Relaxed crystal structures

KPdCrF6 (P42/mmc), relaxed in r2SCAN+U:
{"group": "P4_2/mmc", "cell": {"a": 5.754, "c": 8.159}, "sites": [["K", "2e", 0, 0, 0.25], ["Cr", "2c", 0, 0.5, 0], ["Pd", "2d", 0, 0.5, 0.5], ["F", "4i", 0, 0.5, 0.2351], ["F", "8q", 0.2241, 0.2528, 0]]}

AgPdCrF6 (F-43m), relaxed in r2SCAN+U:
{"group": "F-43m", "cell": {"a": 8.078}, "sites": [["Ag", "4c", 0.25, 0.25, 0.25], ["Pd", "4b", 0.5, 0.5, 0.5], ["Cr", "4a", 0, 0, 0], ["F", "24f", 0.2359, 0, 0]]}

KPdCrF6 (F-43m), relaxed in r2SCAN:
{"group": "F-43m", "cell": {"a": 8.128}, "sites": [["K", "4c", 0.25, 0.25, 0.25], ["Pd", "4b", 0.5, 0.5, 0.5], ["Cr", "4a", 0, 0, 0], ["F", "24f", 0.2353, 0, 0]]}
